Relaxed structures from a DFT study of Ga on Zn's site at the prismatic stacking fault on (11-20) in ZnO (P63mc)

They can include metastable forms and reference structures, such as a clean host or a free molecule. Learned potentials proposed many of the starting structures, and made any amorphous part.

A guest at one site (GaO120Zn119, charge +1), relaxed in r2SCAN:
240
Lattice="10.4233 0 0 0 11.2085 0 -2.6058 0 24.4823" pbc="T T T"
Zn 0.017 0.936 0.694
O 3.25 0.935 0.697
Zn 5.228 0.936 0.691
O 8.462 0.935 0.695
O 0.645 4.671 0.695
Zn 2.623 4.669 0.692
O 5.856 4.672 0.692
Zn 7.835 4.671 0.693
Zn 0.017 6.539 0.693
O 3.25 6.538 0.693
Zn 5.228 6.539 0.69
O 8.462 6.538 0.694
O 0.644 10.276 0.696
Zn 2.622 10.275 0.692
O 5.856 10.277 0.692
Zn 7.834 10.275 0.693
O 0.643 1.868 2.317
Zn 2.621 1.867 2.314
O 5.854 1.869 2.313
Zn 7.833 1.869 2.309
Zn 0.015 3.737 2.309
O 3.248 3.735 2.314
Zn 5.227 3.737 2.305
O 8.46 3.736 2.313
O 0.643 7.474 2.314
Zn 2.621 7.472 2.307
O 5.854 7.474 2.31
Zn 7.833 7.473 2.307
Zn 0.015 9.341 2.309
O 3.248 9.341 2.314
Zn 5.227 9.341 2.306
O 8.46 9.341 2.314
Zn 0.011 0.935 3.927
O 3.243 0.936 3.943
Zn 5.222 0.934 3.922
O 8.456 0.936 3.935
O 0.64 4.669 3.933
Zn 2.618 4.67 3.924
O 5.851 4.67 3.929
Zn 7.83 4.672 3.922
Zn 0.012 6.538 3.923
O 3.245 6.538 3.931
Zn 5.224 6.538 3.92
O 8.457 6.54 3.931
O 0.638 10.275 3.935
Zn 2.616 10.276 3.922
O 5.85 10.276 3.93
Zn 7.829 10.277 3.923
Zn 7.822 1.874 5.541
Zn 0.007 3.733 5.541
Zn 5.218 3.735 5.536
O 8.452 3.739 5.55
Zn 2.612 7.476 5.536
O 5.846 7.472 5.547
Zn 7.824 7.476 5.538
Zn 0.005 9.337 5.541
Zn 5.218 9.337 5.535
O 0.636 1.864 5.559
Zn 2.614 1.869 5.554
O 5.842 1.865 5.553
O 3.24 3.736 5.553
O 0.635 7.471 5.552
O 3.239 9.346 5.554
O 8.451 9.346 5.553
Zn 5.208 0.924 7.15
Zn 2.605 4.683 7.15
Zn 5.214 6.528 7.147
Zn 2.596 10.287 7.145
Zn 7.815 10.287 7.15
Zn -0.008 0.927 7.155
O 3.229 0.944 7.204
O 8.441 0.945 7.175
O 0.63 4.66 7.172
O 5.843 4.664 7.163
Zn 7.82 4.683 7.15
Zn 0 6.526 7.152
O 3.237 6.547 7.165
O 8.448 6.549 7.167
O 0.623 10.269 7.177
O 5.838 10.27 7.166
O 0.63 1.853 8.795
Zn 2.595 1.902 8.793
O 5.828 1.859 8.787
Zn 7.813 1.884 8.785
Zn -0.002 3.73 8.788
O 3.241 3.748 8.782
Zn 5.219 3.74 8.78
O 8.447 3.744 8.779
O 0.633 7.469 8.78
Zn 2.608 7.473 8.777
O 5.845 7.464 8.777
Zn 7.822 7.477 8.784
Zn -0.014 9.324 8.779
Zn 5.223 9.324 8.771
O 3.241 9.355 8.782
O 8.437 9.357 8.789
Zn -0.01 0.941 10.361
Zn 5.24 0.987 10.379
O 8.461 0.995 10.397
O 0.652 4.609 10.387
O 5.864 4.611 10.385
Zn 7.834 4.643 10.372
Zn 2.62 4.654 10.366
Zn 0.015 6.568 10.371
O 3.258 6.614 10.39
Zn 5.231 6.571 10.372
O 8.47 6.602 10.387
O 0.651 10.211 10.398
Zn 2.611 10.201 10.354
O 5.819 10.225 10.393
Zn 7.803 10.24 10.375
O 3.218 1.055 10.487
O 3.259 4.601 12.238
O 8.463 4.608 12.248
O 0.647 6.604 12.248
O 5.861 6.601 12.246
Zn -0.019 10.177 12.239
O 8.449 10.216 12.248
Ga 2.602 0.921 12.25
O 0.743 0.998 12.251
O 5.837 0.993 12.252
Zn 7.813 0.969 12.258
Zn 0.006 4.645 12.252
Zn 5.232 4.643 12.251
Zn 2.615 6.563 12.253
Zn 7.832 6.572 12.254
Zn 5.242 10.242 12.265
O 3.199 10.317 12.286
O 3.202 1.813 13.752
O 8.448 1.853 13.845
O 0.627 3.737 13.847
Zn 7.814 3.732 13.844
Zn 2.594 3.751 13.833
O 3.233 7.469 13.844
Zn 5.214 7.468 13.847
O 0.619 9.353 13.849
Zn -0.014 1.884 13.857
Zn 5.227 1.888 13.854
O 5.831 3.744 13.855
Zn -0.01 7.471 13.851
O 8.439 7.465 13.856
Zn 2.587 9.308 13.885
Zn 7.802 9.324 13.853
O 5.817 9.351 13.853
O 0.622 0.939 15.455
Zn 2.587 0.914 15.493
O 5.819 0.947 15.461
Zn 7.802 0.925 15.481
O 3.229 4.646 15.452
Zn -0.011 4.68 15.478
Zn 5.209 4.683 15.486
O 8.438 4.659 15.464
O 0.627 6.542 15.464
Zn 2.602 6.52 15.476
O 5.832 6.546 15.469
Zn 7.81 6.525 15.482
Zn -0.024 10.282 15.483
O 3.227 10.273 15.465
Zn 5.205 10.283 15.491
O 8.427 10.268 15.464
Zn -0.005 1.872 17.094
O 3.233 1.869 17.06
Zn 5.215 1.877 17.102
O 8.441 1.863 17.078
O 0.625 3.737 17.078
Zn 2.601 3.738 17.096
O 5.839 3.741 17.085
Zn 7.819 3.734 17.097
Zn 0.001 7.473 17.094
O 3.233 7.466 17.075
Zn 5.212 7.475 17.099
O 8.446 7.468 17.082
O 0.626 9.344 17.077
Zn 2.603 9.332 17.101
O 5.838 9.344 17.085
Zn 7.817 9.333 17.1
O 0.635 0.936 18.694
Zn 2.613 0.936 18.705
O 5.844 0.935 18.701
Zn 7.823 0.932 18.713
O -1.972 4.669 18.702
Zn 0.006 4.672 18.711
O 3.24 4.669 18.697
Zn 5.219 4.674 18.716
O 0.635 6.539 18.7
Zn 2.612 6.538 18.711
O 5.846 6.54 18.704
Zn 7.825 6.537 18.714
O -1.972 10.274 18.701
Zn 0.006 10.275 18.711
O 3.239 10.277 18.697
Zn 5.218 10.276 18.717
O -1.966 1.868 20.319
Zn 0.012 1.868 20.326
O 3.244 1.869 20.312
Zn 5.224 1.869 20.33
O 0.639 3.736 20.318
Zn 2.617 3.738 20.327
O 5.851 3.736 20.321
Zn 7.829 3.736 20.33
O -1.966 7.473 20.321
Zn 0.012 7.473 20.328
O 3.245 7.475 20.317
Zn 5.224 7.474 20.331
O 0.639 9.341 20.318
Zn 2.617 9.342 20.328
O 5.851 9.341 20.322
Zn 7.83 9.341 20.33
O 0.643 0.935 21.937
Zn 2.621 0.937 21.94
O 5.854 0.935 21.939
Zn 7.833 0.935 21.945
O -1.963 4.671 21.94
Zn 0.015 4.67 21.943
O 3.248 4.672 21.936
Zn 5.227 4.671 21.945
O 0.643 6.538 21.938
Zn 2.621 6.54 21.942
O 5.855 6.538 21.94
Zn 7.833 6.539 21.945
O -1.963 10.276 21.94
Zn 0.015 10.275 21.943
O 3.249 10.277 21.937
Zn 5.227 10.275 21.946
O -1.961 1.869 23.559
Zn 0.017 1.868 23.56
O 3.25 1.87 23.555
Zn 5.229 1.868 23.561
O 0.644 3.735 23.557
Zn 2.622 3.738 23.558
O 5.856 3.736 23.558
Zn 7.835 3.737 23.56
O -1.961 7.474 23.558
Zn 0.017 7.472 23.559
O 3.25 7.475 23.555
Zn 5.228 7.473 23.56
O 0.644 9.341 23.557
Zn 2.623 9.342 23.558
O 5.856 9.341 23.559
Zn 7.835 9.342 23.561

A guest at one site (GaO120Zn119, charge +1), relaxed in r2SCAN:
240
Lattice="10.4233 0 0 0 11.2085 0 -2.6058 0 24.4823" pbc="T T T"
Zn 0.018 0.934 0.695
O 3.251 0.933 0.692
Zn 5.229 0.935 0.692
O 8.463 0.933 0.693
O 0.646 4.67 0.694
Zn 2.624 4.669 0.694
O 5.857 4.671 0.69
Zn 7.835 4.67 0.696
Zn 0.018 6.538 0.696
O 3.251 6.537 0.693
Zn 5.229 6.539 0.694
O 8.463 6.537 0.694
O 0.646 10.274 0.695
Zn 2.624 10.273 0.696
O 5.857 10.275 0.692
Zn 7.835 10.274 0.696
O 0.646 1.868 2.312
Zn 2.624 1.866 2.31
O 5.857 1.868 2.31
Zn 7.836 1.867 2.31
Zn 0.018 3.735 2.311
O 3.251 3.735 2.312
Zn 5.23 3.736 2.308
O 8.463 3.735 2.312
O 0.646 7.471 2.314
Zn 2.624 7.47 2.312
O 5.857 7.472 2.311
Zn 7.836 7.471 2.312
Zn 0.018 9.339 2.312
O 3.251 9.338 2.313
Zn 5.23 9.34 2.309
O 8.463 9.339 2.313
Zn 0.017 0.931 3.925
O 3.25 0.932 3.93
Zn 5.228 0.932 3.923
O 8.462 0.933 3.93
O 0.644 4.668 3.933
Zn 2.622 4.668 3.927
O 5.855 4.668 3.93
Zn 7.834 4.67 3.926
Zn 0.017 6.536 3.928
O 3.249 6.536 3.934
Zn 5.228 6.536 3.924
O 8.462 6.537 3.932
O 0.644 10.272 3.933
Zn 2.623 10.272 3.928
O 5.856 10.272 3.93
Zn 7.834 10.274 3.927
Zn 2.619 1.866 5.542
O 5.852 1.864 5.548
Zn 7.831 1.869 5.541
Zn 0.013 3.731 5.544
Zn 5.225 3.731 5.54
Zn 2.619 7.471 5.546
O 5.852 7.467 5.55
Zn 7.831 7.474 5.542
Zn 0.014 9.335 5.544
Zn 5.225 9.335 5.54
O 0.641 1.864 5.551
O 3.246 3.735 5.554
O 8.458 3.738 5.552
O 0.641 7.467 5.554
O 3.247 9.339 5.554
O 8.459 9.341 5.551
Zn 5.219 0.919 7.148
Zn 5.217 6.526 7.15
Zn 0.007 0.918 7.151
O 3.242 0.935 7.169
O 8.455 0.938 7.166
O 0.636 4.661 7.173
Zn 2.611 4.676 7.155
O 5.846 4.661 7.169
Zn 7.823 4.68 7.153
Zn 0.007 6.527 7.157
O 3.241 6.542 7.177
O 8.454 6.545 7.171
O 0.638 10.262 7.173
Zn 2.614 10.277 7.159
O 5.849 10.263 7.168
Zn 7.826 10.282 7.155
O 0.638 1.858 8.778
Zn 2.613 1.875 8.778
O 5.852 1.857 8.774
Zn 7.827 1.875 8.779
Zn 0.003 3.721 8.782
O 3.244 3.744 8.791
Zn 5.22 3.72 8.777
O 8.452 3.746 8.784
O 0.643 7.459 8.79
Zn 2.619 7.473 8.793
O 5.848 7.461 8.78
Zn 7.826 7.482 8.783
Zn 0.013 9.33 8.79
O 3.246 9.339 8.793
Zn 5.224 9.332 8.784
O 8.459 9.347 8.785
Zn 0.014 0.968 10.367
O 3.264 1.005 10.389
Zn 5.235 0.965 10.364
O 8.469 0.999 10.389
O 0.65 4.599 10.398
Zn 2.605 4.641 10.364
O 5.853 4.599 10.395
Zn 7.83 4.631 10.374
Zn 0.006 6.566 10.369
O 3.262 6.563 10.407
Zn 5.244 6.569 10.366
O 8.461 6.589 10.391
O 0.66 10.221 10.393
O 5.867 10.216 10.39
Zn 7.839 10.245 10.372
Zn 2.63 10.253 10.37
O 0.652 1.016 12.25
Zn 2.611 0.966 12.239
Zn 7.826 0.972 12.249
Zn -0.009 4.648 12.249
Zn 5.244 4.642 12.248
Zn 2.599 6.63 12.235
Zn 0.011 10.246 12.249
Zn 5.232 10.24 12.25
O 5.85 1.001 12.251
O 3.222 4.58 12.32
O 8.465 4.603 12.261
O 0.639 6.593 12.255
O 5.85 6.589 12.251
Zn 7.827 6.579 12.251
O 3.255 10.244 12.264
O 8.466 10.224 12.253
Zn -0.025 1.858 13.842
Zn 5.225 1.869 13.844
Ga 2.6 3.735 13.832
Zn 7.788 3.728 13.845
Zn -0.02 7.495 13.841
O 3.229 7.465 13.848
Zn 5.211 7.489 13.841
Zn 2.597 9.34 13.842
Zn 7.813 9.338 13.842
O 8.438 1.87 13.858
O 3.19 1.962 13.854
O 0.726 3.749 13.851
O 5.807 3.747 13.858
O 8.431 7.464 13.856
O 0.623 9.356 13.854
O 5.834 9.352 13.855
O 3.182 4.616 15.376
Zn 2.58 0.915 15.498
O 5.814 0.947 15.464
Zn 7.797 0.923 15.48
O 0.615 0.954 15.464
Zn -0.031 4.695 15.494
Zn 5.213 4.686 15.483
O 8.433 4.659 15.459
O 0.614 6.543 15.458
O 5.812 6.542 15.467
Zn 7.796 6.532 15.476
Zn 2.58 6.554 15.466
Zn -0.019 10.287 15.477
O 3.223 10.282 15.46
Zn 5.203 10.28 15.478
O 8.431 10.272 15.468
Zn -0.022 1.87 17.099
O 3.226 1.871 17.075
Zn 5.208 1.869 17.102
O 8.427 1.868 17.082
O 0.617 3.741 17.072
Zn 2.585 3.722 17.109
O 5.817 3.745 17.078
Zn 7.802 3.734 17.096
Zn -0.012 7.481 17.092
O 3.225 7.457 17.067
Zn 5.208 7.481 17.1
O 8.434 7.467 17.078
O 0.624 9.345 17.076
Zn 2.601 9.335 17.089
O 5.83 9.345 17.083
Zn 7.811 9.338 17.095
O 0.627 0.937 18.696
Zn 2.605 0.929 18.714
O 5.838 0.936 18.703
Zn 7.817 0.93 18.717
O -1.984 4.669 18.697
Zn -0.008 4.675 18.713
O 3.231 4.675 18.678
Zn 5.213 4.678 18.72
O 0.623 6.541 18.694
Zn 2.599 6.545 18.713
O 5.837 6.542 18.703
Zn 7.817 6.54 18.714
O -1.977 10.273 18.701
Zn 0.001 10.275 18.711
O 3.233 10.271 18.693
Zn 5.212 10.275 18.716
O -1.972 1.869 20.319
Zn 0.006 1.869 20.329
O 3.239 1.872 20.312
Zn 5.218 1.869 20.334
O 0.635 3.739 20.311
Zn 2.613 3.74 20.323
O 5.843 3.737 20.318
Zn 7.823 3.736 20.331
O -1.972 7.472 20.319
Zn 0.005 7.474 20.329
O 3.239 7.473 20.314
Zn 5.219 7.475 20.334
O 0.634 9.341 20.317
Zn 2.612 9.342 20.329
O 5.846 9.342 20.321
Zn 7.825 9.341 20.331
O 0.64 0.935 21.935
Zn 2.618 0.937 21.943
O 5.851 0.935 21.938
Zn 7.83 0.934 21.947
O -1.966 4.671 21.937
Zn 0.012 4.67 21.944
O 3.245 4.672 21.929
Zn 5.224 4.671 21.948
O 0.639 6.538 21.935
Zn 2.617 6.541 21.945
O 5.851 6.538 21.939
Zn 7.83 6.539 21.947
O -1.966 10.275 21.939
Zn 0.012 10.275 21.946
O 3.245 10.277 21.935
Zn 5.224 10.275 21.949
O -1.962 1.869 23.557
Zn 0.016 1.868 23.561
O 3.249 1.87 23.553
Zn 5.228 1.868 23.563
O 0.643 3.736 23.554
Zn 2.622 3.738 23.558
O 5.855 3.736 23.556
Zn 7.834 3.737 23.562
O -1.962 7.473 23.558
Zn 0.016 7.472 23.562
O 3.249 7.474 23.554
Zn 5.228 7.472 23.564
O 0.643 9.34 23.556
Zn 2.622 9.342 23.56
O 5.855 9.34 23.557
Zn 7.834 9.341 23.563

A guest at one site (GaO120Zn119, charge +1), relaxed in r2SCAN:
240
Lattice="10.4233 0 0 0 11.2085 0 -2.6058 0 24.4823" pbc="T T T"
Zn 0.016 0.935 0.697
O 3.249 0.935 0.688
Zn 5.228 0.936 0.693
O 8.461 0.935 0.691
O 0.644 4.671 0.691
Zn 2.622 4.671 0.695
O 5.855 4.672 0.689
Zn 7.834 4.671 0.698
Zn 0.016 6.539 0.697
O 3.249 6.539 0.69
Zn 5.228 6.541 0.695
O 8.461 6.539 0.692
O 0.644 10.276 0.691
Zn 2.622 10.275 0.696
O 5.855 10.277 0.688
Zn 7.834 10.275 0.698
O 0.646 1.869 2.31
Zn 2.624 1.868 2.311
O 5.857 1.869 2.307
Zn 7.836 1.869 2.313
Zn 0.019 3.737 2.313
O 3.251 3.737 2.309
Zn 5.23 3.738 2.311
O 8.463 3.737 2.311
O 0.646 7.473 2.311
Zn 2.624 7.473 2.312
O 5.857 7.474 2.309
Zn 7.836 7.473 2.313
Zn 0.019 9.341 2.313
O 3.252 9.341 2.31
Zn 5.23 9.342 2.31
O 8.463 9.341 2.311
Zn 0.019 0.934 3.929
O 3.252 0.936 3.93
Zn 5.23 0.935 3.925
O 8.463 0.936 3.93
O 0.646 4.67 3.931
Zn 2.624 4.672 3.927
O 5.858 4.671 3.928
Zn 7.836 4.672 3.928
Zn 0.019 6.538 3.929
O 3.252 6.54 3.93
Zn 5.23 6.539 3.926
O 8.464 6.54 3.93
O 0.646 10.274 3.931
Zn 2.624 10.276 3.928
O 5.857 10.275 3.928
Zn 7.836 10.276 3.928
Zn 2.623 1.871 5.545
O 5.856 1.866 5.548
Zn 7.835 1.872 5.545
Zn 0.017 3.734 5.545
O 3.25 3.739 5.549
Zn 5.229 3.734 5.542
O 8.462 3.739 5.55
Zn 2.623 7.476 5.546
O 5.856 7.471 5.548
Zn 7.835 7.476 5.545
Zn 0.018 9.338 5.545
Zn 5.229 9.338 5.542
O 8.462 9.344 5.55
O 0.645 1.865 5.551
O 0.645 7.47 5.551
O 3.25 9.344 5.551
Zn 0.012 0.924 7.157
O 3.247 0.941 7.172
Zn 5.224 0.924 7.152
O 8.459 0.942 7.17
O 0.643 4.663 7.17
Zn 2.619 4.682 7.154
O 5.854 4.664 7.165
Zn 7.831 4.682 7.155
Zn 0.014 6.529 7.158
O 3.248 6.548 7.171
Zn 5.225 6.529 7.154
O 8.461 6.547 7.169
O 0.642 10.267 7.171
Zn 2.618 10.284 7.156
O 5.854 10.268 7.167
Zn 7.83 10.285 7.155
O 0.646 1.858 8.786
Zn 2.621 1.881 8.785
O 5.858 1.86 8.778
Zn 7.834 1.88 8.785
Zn 0.017 3.727 8.786
O 3.253 3.745 8.779
Zn 5.229 3.728 8.781
O 8.465 3.746 8.78
O 0.649 7.464 8.785
Zn 2.625 7.48 8.792
O 5.859 7.465 8.781
Zn 7.837 7.482 8.788
Zn 0.018 9.33 8.787
Zn 5.23 9.331 8.783
O 3.252 9.35 8.787
O 8.465 9.351 8.783
Zn 0.022 0.965 10.373
O 3.266 1.008 10.402
Zn 5.237 0.97 10.365
O 8.476 0.999 10.396
O 0.662 4.606 10.394
Zn 2.631 4.635 10.369
O 5.877 4.609 10.386
Zn 7.848 4.639 10.37
Zn 0.03 6.568 10.374
O 3.27 6.591 10.397
Zn 5.242 6.568 10.368
O 8.483 6.598 10.392
O 0.663 10.218 10.394
Zn 2.633 10.249 10.369
O 5.87 10.22 10.389
Zn 7.842 10.246 10.368
Zn 2.613 0.961 12.245
Zn 7.826 0.97 12.25
Zn 5.238 4.634 12.242
Zn 7.837 6.572 12.249
Zn 0.004 10.233 12.244
Zn 5.234 10.235 12.243
O 0.655 0.991 12.264
O 5.85 0.997 12.256
Zn 0.014 4.638 12.251
O 3.264 4.585 12.254
O 8.47 4.607 12.255
O 0.662 6.594 12.258
Zn 2.63 6.565 12.253
O 5.865 6.594 12.252
O 3.261 10.231 12.262
O 8.461 10.22 12.255
Zn -0.027 1.892 13.819
Zn 5.222 1.882 13.837
Zn 7.806 3.731 13.839
Zn 2.589 3.752 13.841
Zn -0.009 7.477 13.837
Zn 5.213 7.472 13.838
Zn 2.588 9.315 13.812
Zn 7.805 9.328 13.837
O 3.191 1.813 13.946
O 8.439 1.854 13.868
O 0.623 3.74 13.866
O 5.824 3.74 13.86
O 3.232 7.471 13.865
O 8.44 7.467 13.859
O 0.624 9.356 13.86
O 5.822 9.351 13.862
O 0.711 0.94 15.469
Ga 2.581 0.923 15.473
O 5.796 0.942 15.47
Zn 7.777 0.922 15.473
Zn -0.031 4.689 15.474
O 3.22 4.655 15.469
Zn 5.2 4.687 15.474
O 8.421 4.659 15.471
O 0.611 6.547 15.47
Zn 2.584 6.524 15.472
O 5.825 6.546 15.47
Zn 7.802 6.53 15.473
Zn -0.036 10.262 15.47
Zn 5.21 10.277 15.471
O 8.428 10.276 15.469
O 3.177 10.365 15.468
O 3.179 1.814 16.998
Zn -0.034 1.882 17.107
Zn 5.213 1.874 17.097
O 8.428 1.858 17.074
O 0.611 3.732 17.077
O 5.81 3.732 17.085
Zn 7.796 3.734 17.092
Zn 2.579 3.754 17.088
Zn -0.019 7.475 17.091
O 3.22 7.479 17.072
Zn 5.202 7.47 17.092
O 8.428 7.473 17.083
Zn 2.579 9.323 17.11
O 5.81 9.348 17.077
Zn 7.796 9.335 17.092
O 0.612 9.353 17.078
O 0.615 0.934 18.69
Zn 2.582 0.917 18.731
O 5.815 0.939 18.697
Zn 7.8 0.931 18.713
O -1.991 4.666 18.697
Zn -0.014 4.676 18.71
O 3.225 4.656 18.689
Zn 5.207 4.675 18.718
O 0.623 6.539 18.695
Zn 2.6 6.534 18.705
O 5.829 6.54 18.701
Zn 7.809 6.537 18.711
Zn -0.024 10.272 18.715
O 3.225 10.276 18.691
Zn 5.206 10.272 18.718
O 8.425 10.274 18.698
O -1.985 1.867 20.312
Zn -0.009 1.871 20.33
O 3.23 1.872 20.296
Zn 5.212 1.874 20.337
O 0.622 3.736 20.312
Zn 2.598 3.742 20.332
O 5.837 3.738 20.32
Zn 7.816 3.738 20.331
O -1.978 7.471 20.316
Zn -0.001 7.471 20.327
O 3.232 7.469 20.309
Zn 5.211 7.472 20.333
O 0.626 9.342 20.312
Zn 2.604 9.335 20.33
O 5.836 9.341 20.318
Zn 7.815 9.336 20.333
O 0.634 0.935 21.928
Zn 2.612 0.937 21.941
O 5.843 0.934 21.935
Zn 7.822 0.933 21.947
O -1.973 4.67 21.936
Zn 0.005 4.672 21.946
O 3.239 4.671 21.932
O 0.634 6.539 21.933
Zn 2.612 6.54 21.945
O 5.845 6.539 21.937
Zn 7.824 6.539 21.948
O -1.972 10.275 21.935
Zn 0.006 10.274 21.945
O 3.238 10.278 21.928
Zn 5.217 10.274 21.949
Zn 5.218 4.673 21.951
O 3.244 1.87 23.546
O -1.967 1.868 23.552
Zn 0.012 1.868 23.56
Zn 5.223 1.869 23.565
O 0.639 3.736 23.552
Zn 2.617 3.739 23.562
O 5.851 3.736 23.556
Zn 7.829 3.737 23.564
O -1.966 7.474 23.555
Zn 0.012 7.473 23.562
O 3.245 7.475 23.551
Zn 5.224 7.473 23.565
O 0.64 9.341 23.552
Zn 2.618 9.343 23.56
O 5.851 9.341 23.555
Zn 7.83 9.341 23.564

A guest at one site (GaO120Zn119, charge +1), relaxed in r2SCAN:
240
Lattice="10.4233 0 0 0 11.2085 0 -2.6058 0 24.4823" pbc="T T T"
Zn -0.003 0.927 0.685
O 3.229 0.932 0.697
Zn 5.208 0.929 0.683
O 8.443 0.933 0.703
O 0.623 4.673 0.719
Zn 2.605 4.674 0.678
O 5.831 4.668 0.704
Zn 7.807 4.671 0.686
Zn -0.009 6.542 0.683
O 3.229 6.538 0.696
Zn 5.208 6.539 0.685
O 8.438 6.536 0.704
O 0.625 10.27 0.706
Zn 2.604 10.272 0.683
O 5.838 10.272 0.7
Zn 7.816 10.271 0.689
O 0.616 1.869 2.324
Zn 2.597 1.863 2.297
O 5.816 1.868 2.318
Zn 7.791 1.863 2.3
Zn -0.027 3.719 2.285
O 3.205 3.739 2.32
Zn 5.19 3.733 2.303
O 8.43 3.733 2.326
O 0.616 7.457 2.327
Zn 2.598 7.475 2.298
O 5.824 7.468 2.32
Zn 7.8 7.476 2.306
Zn -0.009 9.335 2.31
O 3.22 9.34 2.316
Zn 5.2 9.339 2.305
O 8.438 9.339 2.322
Zn -0.031 0.918 3.904
O 3.2 0.938 3.936
Zn 5.186 0.93 3.924
O 8.425 0.943 3.936
Zn 2.602 4.673 3.919
O 5.818 4.662 3.941
Zn 7.779 4.682 3.907
O 3.2 6.531 3.931
Zn 5.185 6.538 3.925
O 8.424 6.532 3.939
Zn -0.032 6.558 3.928
O 0.61 10.282 3.942
Zn 2.592 10.268 3.925
O 5.818 10.276 3.933
Zn 7.794 10.274 3.925
O 0.567 4.617 4.017
Zn 7.777 1.849 5.547
Zn 2.602 1.864 5.546
O 5.816 1.875 5.548
O 0.566 1.963 5.548
Ga -0.029 3.732 5.548
O 3.185 3.739 5.548
Zn 5.168 3.732 5.547
O 8.522 3.738 5.549
O 0.609 7.46 5.549
Zn 2.591 7.48 5.547
O 5.809 7.465 5.549
Zn 7.783 7.483 5.547
Zn -0.025 9.332 5.547
O 3.213 9.342 5.548
Zn 5.193 9.338 5.547
O 8.423 9.344 5.549
O 0.57 4.613 7.078
Zn -0.031 0.911 7.186
O 3.203 0.945 7.157
Zn 5.186 0.922 7.166
O 8.428 0.951 7.159
Zn 2.601 4.683 7.171
O 5.821 4.656 7.153
Zn 7.779 4.692 7.183
O 3.202 6.538 7.164
Zn 5.185 6.529 7.166
O 8.427 6.539 7.156
Zn -0.031 6.55 7.164
O 0.613 10.278 7.151
Zn 2.593 10.279 7.165
O 5.82 10.271 7.161
Zn 7.794 10.284 7.165
O 0.628 1.863 8.767
Zn 2.607 1.872 8.805
O 5.83 1.861 8.771
Zn 7.802 1.872 8.805
Zn -0.017 3.712 8.822
O 3.219 3.747 8.768
Zn 5.202 3.726 8.8
O 8.442 3.743 8.765
O 0.629 7.454 8.762
Zn 2.609 7.485 8.805
O 5.836 7.462 8.769
Zn 7.81 7.486 8.797
Zn 0.002 9.332 8.792
O 3.234 9.35 8.773
Zn 5.211 9.333 8.798
O 8.451 9.349 8.768
Zn 0.026 0.962 10.384
O 3.267 0.991 10.382
Zn 5.238 0.966 10.388
O 8.481 0.992 10.377
O 0.662 4.627 10.359
Zn 2.635 4.642 10.388
O 5.868 4.613 10.376
Zn 7.835 4.638 10.383
Zn 0.019 6.588 10.388
O 3.268 6.599 10.383
Zn 5.238 6.579 10.387
O 8.475 6.597 10.375
O 0.663 10.212 10.375
Zn 2.634 10.236 10.388
O 5.876 10.214 10.38
Zn 7.845 10.235 10.384
O 0.672 0.992 12.241
O 5.884 0.993 12.245
O 3.274 4.61 12.244
O 8.49 4.607 12.237
O 0.67 6.599 12.24
O 5.883 6.597 12.245
O 3.278 10.213 12.246
O 8.49 10.212 12.242
Zn 2.643 0.963 12.265
Zn 7.854 0.962 12.262
Zn 0.036 4.643 12.255
Zn 5.245 4.639 12.262
Zn 2.643 6.573 12.265
Zn 7.853 6.569 12.261
Zn 0.037 10.24 12.261
Zn 5.249 10.24 12.263
Zn 0.026 1.877 13.844
Zn 5.238 1.877 13.847
O 0.654 3.746 13.845
Zn 2.631 3.725 13.848
Zn 7.844 3.725 13.843
Zn 0.026 7.481 13.847
Zn 5.238 7.481 13.849
Zn 2.632 9.33 13.849
Zn 7.844 9.329 13.846
O 3.262 1.859 13.855
O 8.473 1.858 13.852
O 5.867 3.745 13.852
O 3.262 7.463 13.856
O 8.473 7.461 13.852
O 0.656 9.348 13.852
O 5.868 9.348 13.855
O 0.65 0.942 15.464
Zn 2.627 0.923 15.478
O 5.862 0.942 15.467
Zn 7.838 0.923 15.476
Zn 0.02 4.679 15.472
O 3.256 4.661 15.467
Zn 5.233 4.679 15.476
O 8.467 4.66 15.464
O 0.65 6.544 15.465
Zn 2.627 6.526 15.478
O 5.862 6.545 15.468
Zn 7.838 6.526 15.476
Zn 0.021 10.285 15.475
O 3.257 10.266 15.468
Zn 5.233 10.285 15.477
O 8.468 10.266 15.466
Zn 0.024 1.87 17.086
O 3.257 1.864 17.086
Zn 5.236 1.871 17.089
O 8.469 1.864 17.086
O 0.651 3.739 17.083
Zn 2.63 3.732 17.088
O 5.863 3.739 17.086
Zn 7.842 3.732 17.087
Zn 0.024 7.475 17.086
O 3.257 7.468 17.086
Zn 5.236 7.475 17.089
O 8.469 7.468 17.085
O 0.651 9.343 17.084
Zn 2.63 9.336 17.088
O 5.863 9.343 17.087
Zn 7.842 9.337 17.088
O 0.651 0.934 18.704
Zn 2.629 0.932 18.704
O 5.863 0.934 18.707
Zn 7.841 0.933 18.705
O -1.955 4.668 18.707
Zn 0.023 4.67 18.701
O 3.257 4.668 18.706
Zn 5.235 4.67 18.705
O 0.651 6.538 18.704
Zn 2.629 6.536 18.704
O 5.862 6.538 18.707
Zn 7.841 6.537 18.704
O -1.955 10.273 18.706
Zn 0.023 10.275 18.702
O 3.257 10.272 18.706
Zn 5.235 10.275 18.705
O -1.958 1.868 20.327
Zn 0.02 1.868 20.317
O 3.254 1.867 20.326
Zn 5.232 1.867 20.32
O 0.647 3.736 20.324
Zn 2.626 3.735 20.32
O 5.86 3.736 20.328
Zn 7.838 3.736 20.322
O -1.958 7.472 20.326
Zn 0.02 7.472 20.317
O 3.254 7.471 20.326
Zn 5.232 7.472 20.321
O 0.648 9.34 20.324
Zn 2.626 9.339 20.32
O 5.86 9.34 20.327
Zn 7.838 9.34 20.32
O 0.642 0.933 21.943
Zn 2.621 0.933 21.935
O 5.854 0.933 21.947
Zn 7.832 0.935 21.937
Zn 0.014 4.67 21.932
O 3.248 4.668 21.946
Zn 5.226 4.669 21.938
O 0.642 6.537 21.942
Zn 2.62 6.537 21.935
O 5.853 6.537 21.947
Zn 7.831 6.538 21.935
O -1.964 10.275 21.947
Zn 0.015 10.274 21.933
O 3.248 10.274 21.945
Zn 5.226 10.273 21.937
O -1.965 4.67 21.951
Zn 0.006 1.866 23.548
Zn 0.007 7.473 23.547
O -1.973 1.87 23.569
O 3.24 1.867 23.564
Zn 5.218 1.866 23.552
O 0.632 3.735 23.563
Zn 2.611 3.734 23.551
O 5.847 3.735 23.57
Zn 7.824 3.737 23.556
O -1.972 7.471 23.566
O 3.24 7.471 23.563
Zn 5.217 7.472 23.552
O 0.634 9.339 23.561
Zn 2.613 9.339 23.551
O 5.847 9.339 23.565
Zn 7.824 9.34 23.552
